Relaxed point defects in AlGaN2 (I-42d)

Each is one defect in a periodic cell, named by the atoms that it adds and removes. Nearby atoms may have rearranged, and its site needn't be the most stable one. Unless it was free, the lattice is the bulk crystal's, which may come from another functional.

Al in place of one N atom (Al21Ga20N39, charge +2), loosely relaxed in r2SCAN:
80
Lattice="-8.8632 4.4316 0 -4.4316 -8.8632 0 4.4316 0 8.871" pbc="T T T"
Ga -6.647 -6.657 0.004
Ga -6.645 -2.169 0.007
Al -8.87 0.022 0.012
Al -4.422 -0.011 0.002
Ga -6.614 2.055 0.025
Ga -11.319 -1.9 0.09
Al -11.109 -4.244 0.212
N -9.875 -5.502 1.007
N -5.494 -5.528 1.093
N -7.786 -3.293 1.126
N -3.418 -3.319 1.121
N -5.483 -1.084 1.121
N -9.915 -1.045 1.124
N -7.821 1.115 1.141
N -3.396 1.122 1.104
N -1.121 -1.146 1.152
Al -4.457 -6.564 2.239
Ga -6.643 -4.406 2.243
Ga -2.225 -4.389 2.243
Al -8.896 -2.212 2.214
Al -4.445 -2.197 2.232
Ga -2.263 0.006 2.235
Al -4.433 2.239 2.211
Al -0.019 -2.223 2.263
Ga -6.649 -0.004 2.252
Ga -11.274 -4.474 2.486
N -7.76 -5.585 3.318
N -3.313 -5.599 3.322
N -9.992 -3.279 3.345
N -5.541 -3.254 3.342
N -7.773 -1.165 3.327
N -3.341 -1.151 3.346
N -5.538 1.195 3.33
N -1.088 1.164 3.288
N -1.136 -3.26 3.354
N 1.033 -1.271 3.493
Al -6.649 -6.647 4.408
Al -2.219 -6.64 4.45
Ga -8.861 -4.426 4.438
Ga -4.428 -4.418 4.433
Ga -0.002 -4.421 4.441
Al -6.653 -2.189 4.432
Ga -4.438 0.013 4.444
Al -2.241 -2.209 4.451
Ga -0.052 -0.006 4.486
Al -6.636 2.186 4.495
N -3.279 -7.757 5.537
N -5.587 -5.563 5.514
N -1.168 -5.537 5.533
N -7.7 -3.301 5.541
N -3.295 -3.322 5.558
N -5.602 -1.099 5.564
N -1.208 -1.107 5.563
N -7.708 1.113 5.555
N -3.254 1.136 5.556
N -5.573 3.335 5.57
Al -6.617 -4.418 6.524
Ga -4.424 -6.652 6.644
Al -2.196 -4.418 6.623
Ga -0.017 -2.214 6.643
Al -6.64 0.049 6.633
Al 2.187 -0.003 6.635
Ga -4.431 2.216 6.645
Ga 0 -6.62 6.65
Ga -4.445 -2.203 6.677
Al -2.237 -0.013 6.657
N -3.258 -5.519 7.713
N 1.036 -5.325 7.673
N -1.097 1.025 7.742
N -1.124 -7.811 7.754
N -5.515 -3.489 7.799
N -1.155 -3.339 7.756
N -3.353 -1.033 7.779
N 1.102 -1.05 7.756
N -5.523 1.087 7.771
N -3.246 3.48 7.859
Al -4.2 -4.444 8.842
Al 4.204 -0.111 8.836
Al -0.058 -4.367 8.855
Ga 2.158 -2.243 8.869

Al in place of one N atom (Al21Ga20N39, charge +4), loosely relaxed in r2SCAN:
80
Lattice="-8.8632 4.4316 0 -4.4316 -8.8632 0 4.4316 0 8.871" pbc="T T T"
N -9.876 -5.561 1.068
N -5.515 -5.49 1.079
N -7.831 -3.303 1.099
N -3.37 -3.318 1.112
N -9.92 -1.102 1.118
N -5.469 -1.116 1.099
N -7.787 1.073 1.087
N -3.399 1.117 1.076
N -0.974 -1.06 1.16
Ga -10.789 -4.445 2.241
Ga -6.701 -4.378 2.221
Ga -2.211 -4.415 2.215
Al -8.829 -2.181 2.218
Al -4.46 -2.239 2.212
Ga -6.618 -0.03 2.214
Ga -2.442 -0.028 2.207
Al 0.082 0.075 2.203
Al -8.854 2.014 2.22
Al -4.422 2.2 2.216
Al -4.572 -6.306 2.366
N -7.744 -5.613 3.314
N -5.55 -3.275 3.328
N -7.742 -1.153 3.328
N -3.357 -1.198 3.343
N 1.049 -1.111 3.272
N -1.047 1.118 3.266
N -5.55 1.18 3.312
N -3.293 -5.547 3.365
N -1.117 -3.286 3.351
N -9.923 -3.232 3.352
Al -6.647 -2.21 4.435
Al -2.222 -2.228 4.448
Ga -4.469 -0.01 4.44
Al -6.637 2.202 4.439
Al -2.197 -6.625 4.453
Ga -8.82 -4.44 4.465
Ga -4.437 -4.375 4.484
Ga -8.849 -0.018 4.453
Al -2.238 2.226 4.456
Ga -0.002 -0.006 4.689
N -5.582 -5.555 5.521
N -7.684 -3.323 5.55
N -7.699 1.125 5.535
N -3.255 1.079 5.509
N -5.603 3.331 5.525
N -3.248 -7.723 5.565
N -1.155 -5.533 5.551
N -3.263 -3.315 5.564
N -5.609 -1.107 5.552
N -1.184 -1.133 5.58
Al -6.628 -4.439 6.621
Ga -8.851 -2.203 6.624
Ga -4.417 -2.193 6.639
Al -6.647 0.013 6.635
Al 2.211 0.001 6.635
Ga -4.437 2.169 6.592
Ga -4.432 -6.621 6.678
Al -2.203 -4.426 6.656
Ga 0.005 -2.239 6.676
Al -2.236 -0.007 6.669
N -1.118 -7.788 7.733
N -1.107 1.046 7.742
N -3.29 3.331 7.702
N -3.309 -5.476 7.756
N 1.1 -5.484 7.769
N -5.544 -3.4 7.759
N -1.104 -3.377 7.763
N -3.331 -1.053 7.763
N 1.128 -1.04 7.764
N -5.534 1.06 7.761
Al -4.533 4.287 8.578
Ga -6.516 -2.103 8.741
Al -4.395 -4.423 8.845
Ga 2.174 -2.257 8.829
Al -4.417 -0.005 8.848
Al -0.021 -0.008 8.844
Ga -2.225 -6.638 8.857
Al -0.002 -4.406 8.856
Ga -2.212 -2.21 8.862
Ga -2.202 2.186 8.853

Al in place of one N atom (Al21Ga20N39, charge -2), loosely relaxed in r2SCAN:
80
Lattice="-8.8632 4.4316 0 -4.4316 -8.8632 0 4.4316 0 8.871" pbc="T T T"
Ga -6.63 -6.673 0.001
Al -4.463 -4.475 0.01
Ga -6.606 2.261 0.001
Al -3.379 -7.757 1.101
N -9.753 -5.636 1.098
N -5.621 -5.442 1.138
N -3.441 -3.372 1.117
N -7.847 -3.27 1.11
N -1.14 -1.249 1.064
N -5.473 -1.114 1.106
N -9.802 -0.972 1.124
N -7.747 1.146 1.096
N -3.342 1.054 1.101
Ga -2.239 -4.454 2.215
Al -8.89 -2.186 2.224
Al -4.441 -2.234 2.218
Ga -6.636 0.004 2.213
Ga -2.16 -0.023 2.185
Al -8.839 2.214 2.189
Al -4.352 2.161 2.231
Ga -10.909 -4.559 2.332
Ga -6.733 -4.363 2.251
Al -4.62 -6.462 2.405
N -1.098 -3.269 3.306
N -3.308 -1.198 3.298
N -7.741 -1.15 3.333
N -5.502 1.142 3.327
N -7.76 -5.595 3.377
N -3.36 -5.484 3.445
N -9.861 -3.253 3.437
N -5.568 -3.234 3.354
N -1.23 1.166 3.422
N -7.755 3.161 3.393
Al -2.23 -6.647 4.416
Ga -0.013 -4.433 4.428
Al -2.184 -2.218 4.405
Ga -4.399 -0.042 4.403
Ga 0.006 0.001 4.367
Al -6.634 2.164 4.438
Ga -8.828 -4.425 4.519
Ga -4.453 -4.355 4.517
Al -6.661 -2.195 4.462
Al -2.259 2.226 4.513
N -3.301 -7.76 5.491
N -1.171 -5.537 5.541
N -3.216 -3.278 5.544
N -5.579 -1.095 5.533
N -1.158 -1.11 5.521
N -7.7 1.097 5.53
N -3.281 1.053 5.542
N -5.608 3.288 5.539
N -5.61 -5.52 5.575
N -7.664 -3.306 5.6
Ga -4.415 -6.643 6.644
Al -2.212 -4.433 6.645
Ga -4.363 -2.168 6.625
Ga -0.021 -2.243 6.625
Al -6.649 0.011 6.615
Al -2.179 0 6.64
Al 2.137 -0.032 6.574
Ga -4.45 2.139 6.603
Ga -0.007 -6.654 6.682
Al -6.639 -4.401 6.718
N -1.229 -7.843 7.637
N -3.331 3.265 7.648
N -3.305 -5.484 7.747
N 1.081 -5.385 7.675
N -5.402 -3.36 7.673
N 1.08 -1.085 7.734
N -5.549 1.026 7.744
N -1.079 1.043 7.749
N -1.123 -3.382 7.762
N -3.287 -1.011 7.762
Al -4.611 4.234 8.667
Ga -6.494 -2.067 8.757
Al -4.411 -4.418 8.868
Ga 2.133 -2.307 8.851
Ga -2.218 -2.211 8.87
Al 0.013 -0.012 8.862
Al -4.371 0.067 8.864

Al in place of one N atom (Al21Ga20N39, charge -4), loosely relaxed in r2SCAN:
80
Lattice="-8.8632 4.4316 0 -4.4316 -8.8632 0 4.4316 0 8.871" pbc="T T T"
Ga -6.648 -6.669 0.002
Ga -6.684 2.382 0.077
Ga -11.257 -2.438 0.215
N -9.55 -5.702 0.887
N -1.231 -1.258 1.024
N -5.53 -5.533 1.115
N -3.48 -3.378 1.103
N -7.778 -3.282 1.099
N -9.894 -1.066 1.119
N -5.469 -1.102 1.084
N -7.821 1.117 1.092
N -3.346 1.055 1.112
Al -3.462 -8.673 1.955
Ga -2.288 -4.503 2.193
Ga -6.642 -4.407 2.228
Al -0.142 -2.296 2.16
Al -4.448 -2.219 2.211
Al -8.796 -2.108 2.202
Ga -6.611 0.045 2.186
Ga -2.192 -0.033 2.201
Al -4.526 -6.644 2.31
Al -4.359 2.204 2.256
Ga -10.242 -4.619 2.453
N -1.206 -3.338 3.309
N -5.558 -3.23 3.342
N -3.339 -1.192 3.319
N -7.672 -1.081 3.308
N -5.499 1.135 3.306
N -7.664 -5.571 3.366
N -3.405 -5.534 3.385
N 0.709 -1.257 3.383
N -1.31 1.179 3.445
N -9.654 -3.006 3.506
Al -6.624 2.411 4.224
Al -2.227 -6.656 4.365
Al -6.673 -2.194 4.442
Al -2.23 -2.22 4.423
Ga -8.859 0.017 4.402
Ga -4.445 -0.026 4.427
Ga -8.849 -4.45 4.491
Ga -4.465 -4.393 4.482
Ga -0.12 0.042 4.472
Al -2.272 2.248 4.541
N -3.296 -7.748 5.525
N -1.172 -5.516 5.516
N -5.608 -1.106 5.544
N -7.671 1.171 5.457
N -5.605 -5.519 5.596
N -7.656 -3.31 5.589
N -3.278 -3.291 5.559
N -1.256 -1.107 5.59
N -3.332 1.089 5.578
N -5.635 3.332 5.59
Ga -0.008 -6.636 6.65
Al -2.19 -4.417 6.605
Ga -0.01 -2.221 6.584
Al -6.695 0.01 6.606
Al 2.167 0.001 6.632
Ga -4.512 2.186 6.648
Ga -4.43 -6.631 6.685
Al -6.645 -4.401 6.707
Ga -4.464 -2.196 6.681
Al -2.255 0.022 6.691
N -3.367 3.338 7.645
N -1.159 -7.825 7.713
N -3.235 -5.477 7.696
N 1.064 -5.426 7.691
N -1.114 -3.37 7.737
N 1.043 -1.047 7.72
N -5.594 1.018 7.746
N -5.487 -3.389 7.755
N -3.348 -1.033 7.781
N -1.137 1.069 7.77
Al -0.033 -4.486 8.84
Al -4.334 -4.404 8.793
Ga 2.074 -2.298 8.812
Ga -2.197 -2.195 8.84
Al -4.508 4.343 8.793
Al -4.469 0.007 8.866
Al -0.012 0.027 8.858

Al in place of one N atom (Al21Ga20N39, charge +3, atomic moments summing to 0.6 μB), loosely relaxed in r2SCAN:
80
Lattice="-8.8632 4.4316 0 -4.4316 -8.8632 0 4.4316 0 8.871" pbc="T T T"
Ga -6.658 -6.649 0.004
Ga -6.633 -2.174 0.008
Ga -2.277 -2.248 -0.001
Ga -11.173 -1.933 0.01
Al -8.867 0.016 0.01
Al -4.42 -0.013 0.004
Ga -6.626 2.021 0.019
Al -11.131 -4.306 0.181
N -9.919 -5.487 1.038
N -5.484 -5.54 1.095
N -7.783 -3.293 1.133
N -3.411 -3.324 1.124
N -9.913 -1.064 1.134
N -5.481 -1.084 1.121
N -1.108 -1.131 1.145
N -7.829 1.106 1.142
N -3.4 1.129 1.103
Ga -6.641 -4.407 2.247
Ga -2.225 -4.389 2.245
Al -8.869 -2.204 2.228
Al -4.444 -2.199 2.231
Ga -2.268 0.008 2.234
Al -4.433 2.225 2.224
Al -4.514 -6.54 2.306
Al -0.021 -2.22 2.252
Ga -6.645 -0.008 2.253
Ga -11.15 -4.459 2.519
N -7.764 -5.585 3.32
N -3.313 -5.596 3.325
N -5.541 -3.255 3.341
N -1.13 -3.255 3.348
N -7.767 -1.156 3.333
N -3.342 -1.153 3.344
N -5.545 1.193 3.331
N -1.108 1.156 3.307
N -9.964 -3.251 3.368
N 1.053 -1.227 3.439
Ga -4.43 -4.41 4.437
Ga -0.004 -4.417 4.439
Al -6.65 -2.187 4.43
Al -2.236 -2.208 4.447
Ga -4.439 0.01 4.441
Al -2.229 2.215 4.422
Al -2.22 -6.624 4.463
Ga -8.849 -4.429 4.452
Ga -0.052 -0.002 4.482
Al -6.645 2.189 4.484
N -3.288 -7.748 5.529
N -5.591 -5.556 5.519
N -1.168 -5.524 5.541
N -7.704 -3.293 5.54
N -3.292 -3.321 5.561
N -5.606 -1.099 5.564
N -1.198 -1.111 5.559
N -7.711 1.116 5.554
N -3.26 1.128 5.56
N -5.581 3.335 5.567
Al -6.628 -4.413 6.508
Ga -4.429 -6.647 6.646
Ga -0.01 -6.618 6.641
Al -2.198 -4.414 6.635
Ga -0.017 -2.214 6.65
Al -6.648 0.045 6.631
Al 2.167 0 6.62
Ga -4.449 2.193 6.632
Ga -4.426 -2.185 6.653
Al -2.231 -0.018 6.653
N -1.151 -7.79 7.727
N -3.283 -5.501 7.727
N 1.054 -5.376 7.704
N -1.094 1.024 7.742
N -5.556 -3.451 7.82
N -1.14 -3.352 7.764
N -3.347 -1.039 7.781
N 1.105 -1.049 7.759
N -5.532 1.076 7.776
N -3.261 3.471 7.851
Al 4.142 -0.129 8.759
Al -4.216 -4.423 8.857
Al -0.044 -4.382 8.865

Al in place of one N atom (Al21Ga20N39, charge +1, atomic moments summing to 0.5 μB), loosely relaxed in r2SCAN:
80
Lattice="-8.8632 4.4316 0 -4.4316 -8.8632 0 4.4316 0 8.871" pbc="T T T"
Ga -6.622 -6.669 0.008
Ga -6.65 -2.168 0.006
Ga -2.249 -2.214 0.013
Al -8.886 0.014 0.012
Al -4.417 -0.008 0.002
Ga -6.616 2.057 0.015
Ga -11.341 -1.97 0.081
Al -4.578 -8.75 0.152
Al -10.991 -4.266 0.174
N -9.814 -5.547 0.959
N -5.526 -5.489 1.108
N -7.794 -3.291 1.121
N -3.42 -3.302 1.121
N -9.944 -1.057 1.114
N -5.485 -1.082 1.118
N -7.823 1.107 1.135
N -3.385 1.111 1.107
N -1.102 -1.128 1.15
Al -4.533 -6.66 2.205
Ga -2.25 -4.405 2.233
Al -8.916 -2.219 2.204
Al -4.451 -2.194 2.236
Ga -6.65 -0.002 2.248
Ga -2.256 -0.001 2.248
Al -4.428 2.236 2.202
Ga -6.655 -4.398 2.255
Al -0.02 -2.216 2.25
Ga -11.329 -4.402 2.447
N -7.774 -5.581 3.328
N -3.349 -5.638 3.286
N -1.14 -3.267 3.337
N -5.546 -3.248 3.347
N -7.777 -1.168 3.316
N -5.54 1.196 3.328
N -9.998 -3.276 3.351
N -3.356 -1.151 3.358
N -1.158 1.15 3.364
N 1.035 -1.256 3.479
Al -2.234 -6.643 4.439
Ga -8.877 -4.422 4.44
Ga -4.432 -4.439 4.411
Ga -0.002 -4.42 4.429
Al -6.658 -2.186 4.435
Al -2.24 -2.214 4.438
Al -2.25 2.216 4.436
Ga -4.445 0.025 4.461
Ga -0.061 -0.007 4.493
Al -6.635 2.202 4.489
N -3.277 -7.766 5.539
N -5.59 -5.57 5.508
N -1.162 -5.538 5.512
N -7.699 -3.301 5.54
N -3.281 -3.337 5.53
N -5.607 -1.1 5.572
N -1.216 -1.118 5.567
N -7.707 1.114 5.55
N -3.284 1.15 5.593
N -5.576 3.336 5.578
Al -6.61 -4.422 6.522
Ga -4.421 -6.656 6.64
Al -2.184 -4.425 6.605
Ga -0.014 -2.211 6.648
Al -6.642 0.054 6.646
Ga -0.005 -6.623 6.653
Ga -4.43 -2.224 6.66
Al -2.246 -0.012 6.657
Al 2.204 0.002 6.654
Ga -4.429 2.267 6.705
N -1.114 -7.81 7.744
N -3.217 -5.546 7.688
N 1.03 -5.325 7.689
N -5.42 -3.551 7.727
N -1.096 1.015 7.735
N -1.158 -3.339 7.751
N 1.102 -1.05 7.758
N -3.359 -1.038 7.776
N -5.53 1.094 7.78
N -3.238 3.511 7.893
Al -4.142 -4.471 8.815
Al -0.065 -4.361 8.868

Al in place of one N atom (Al21Ga20N39, charge -1, atomic moments summing to 0.5 μB), loosely relaxed in r2SCAN:
80
Lattice="-8.8632 4.4316 0 -4.4316 -8.8632 0 4.4316 0 8.871" pbc="T T T"
Ga -6.599 2.247 0.008
N -9.758 -5.635 1.1
N -5.61 -5.45 1.113
N -3.438 -3.37 1.115
Al -12.178 -3.332 1.101
N -7.845 -3.276 1.107
N -1.14 -1.243 1.088
N -5.473 -1.114 1.106
N -9.803 -0.972 1.124
N -7.749 1.146 1.102
N -3.341 1.056 1.101
Ga -6.729 -4.363 2.241
Ga -2.232 -4.445 2.21
Al -8.881 -2.187 2.223
Al -4.444 -2.232 2.219
Ga -6.63 0.004 2.218
Ga -2.187 -0.035 2.201
Al -8.841 2.202 2.204
Al -4.352 2.158 2.232
Al -4.69 -6.481 2.372
Ga -10.886 -4.596 2.357
N -1.105 -3.275 3.312
N -5.562 -3.25 3.347
N -7.738 -1.152 3.333
N -3.319 -1.194 3.312
N -5.5 1.147 3.332
N -7.749 -5.598 3.367
N -3.364 -5.556 3.372
N -9.868 -3.26 3.429
N -1.216 1.149 3.412
N -7.752 3.159 3.401
Al -2.224 -6.657 4.419
Ga -0.006 -4.432 4.429
Al -2.194 -2.224 4.409
Ga -4.402 -0.028 4.421
Ga 0 -0.02 4.39
Ga -8.819 -4.427 4.513
Ga -4.448 -4.391 4.484
Al -6.651 -2.197 4.455
Al -6.626 2.165 4.45
Al -2.255 2.22 4.508
N -3.303 -7.762 5.493
N -1.178 -5.535 5.531
N -3.231 -3.308 5.524
N -5.577 -1.096 5.535
N -1.168 -1.116 5.527
N -7.699 1.099 5.534
N -5.596 3.298 5.547
N -5.609 -5.528 5.567
N -7.663 -3.304 5.593
N -3.277 1.079 5.561
Ga -4.42 -6.646 6.643
Al -2.216 -4.434 6.641
Ga -4.366 -2.18 6.615
Ga -0.018 -2.239 6.628
Al -6.639 0.021 6.613
Al -2.184 0 6.645
Al 2.144 -0.025 6.576
Ga -4.436 2.177 6.636
Ga -0.004 -6.638 6.659
Al -6.63 -4.397 6.698
N -1.217 -7.822 7.645
N -3.317 -5.481 7.743
N 1.086 -5.382 7.672
N -5.421 -3.356 7.68
N 1.088 -1.078 7.737
N -3.329 3.34 7.721
N -1.128 -3.379 7.755
N -3.294 -1.02 7.757
N -5.539 1.04 7.75
N -1.083 1.045 7.75
Ga -6.473 -2.029 8.739
Al 4.179 -0.175 8.702
Ga -2.221 -6.662 8.86
Al -0.032 -4.457 8.864
Al -4.415 -4.416 8.867
Ga 2.136 -2.304 8.852
Ga -2.219 -2.208 8.868
Al 0.01 -0.012 8.863
Al -4.365 0.066 8.862

Al in place of one N atom (Al21Ga20N39, charge -3, atomic moments summing to 0.5 μB), loosely relaxed in r2SCAN:
80
Lattice="-8.8632 4.4316 0 -4.4316 -8.8632 0 4.4316 0 8.871" pbc="T T T"
Ga -6.634 -6.675 0.002
Ga -6.701 2.416 0.115
Ga -11.165 -2.379 0.163
N -9.613 -5.614 1.009
N -5.523 -5.546 1.125
N -3.466 -3.362 1.106
N -7.723 -3.269 1.093
N -1.156 -1.237 1.107
N -5.457 -1.084 1.094
N -9.866 -0.988 1.12
N -7.802 1.107 1.092
N -3.354 1.061 1.104
Ga -10.414 -3.99 1.859
Al 0.785 -0.075 2.13
Al -4.464 -6.709 2.233
Ga -2.295 -4.5 2.194
Ga -6.644 -4.418 2.226
Al -0.142 -2.415 2.203
Al -4.454 -2.225 2.212
Al -8.779 -2.106 2.176
Ga -2.224 -0.028 2.214
Ga -6.606 0.055 2.184
Al -4.349 2.203 2.223
N -5.555 -3.246 3.345
N -3.359 -1.183 3.334
N -7.68 -1.085 3.313
N -5.528 1.215 3.315
N -7.744 -5.576 3.363
N -3.393 -5.582 3.356
N -1.227 -3.363 3.358
N -1.273 1.15 3.435
N -9.695 -3.102 3.453
N 0.763 -1.372 3.463
Al -2.241 -6.704 4.36
Ga -0.025 -4.46 4.436
Al -6.655 -2.191 4.441
Al -2.247 -2.225 4.445
Ga -4.447 0.013 4.431
Al -6.726 2.23 4.386
Ga -8.825 -4.408 4.484
Ga -4.449 -4.419 4.458
Ga -0.116 0.015 4.537
Al -2.268 2.242 4.507
N -3.301 -7.762 5.543
N -1.187 -5.565 5.524
N -5.599 -1.087 5.535
N -7.714 1.093 5.536
N -5.656 3.333 5.488
N -5.604 -5.529 5.562
N -7.659 -3.297 5.575
N -3.272 -3.319 5.552
N -1.258 -1.119 5.614
N -3.32 1.103 5.568
Al -2.201 -4.443 6.613
Ga -4.435 -2.194 6.647
Ga -0.022 -2.235 6.631
Al -6.673 -0.015 6.649
Al 2.179 -0.006 6.62
Ga -4.494 2.222 6.613
Ga -0.004 -6.65 6.659
Ga -4.44 -6.628 6.675
Al -6.63 -4.401 6.67
Al -2.252 0.044 6.697
N -3.368 3.372 7.639
N -1.153 -7.839 7.709
N -3.262 -5.485 7.722
N 1.09 -5.464 7.733
N -5.467 -3.385 7.692
N -1.111 -3.396 7.742
N 1.071 -1.052 7.734
N -5.573 1.057 7.73
N -3.335 -1.03 7.771
N -1.143 1.1 7.786
Al -8.87 -4.44 8.816
Al -4.33 -4.378 8.807
Ga -2.174 -2.189 8.84
Al -4.442 0.036 8.846
Al -0.026 -4.488 8.863
Ga 2.126 -2.278 8.853
Al -0.011 0.036 8.851
